Relaxed crystal structures

FePS (P21/c), relaxed in r2SCAN:
{"group": "P2_1/c", "cell": {"a": 6.169, "b": 4.654, "c": 6.334, "beta": 119.27}, "sites": [["Fe", "4e", 0.2291, 0.0036, 0.0082], ["P", "4e", 0.062, 0.672, 0.1342], ["S", "4e", 0.5666, 0.702, 0.1222]]}
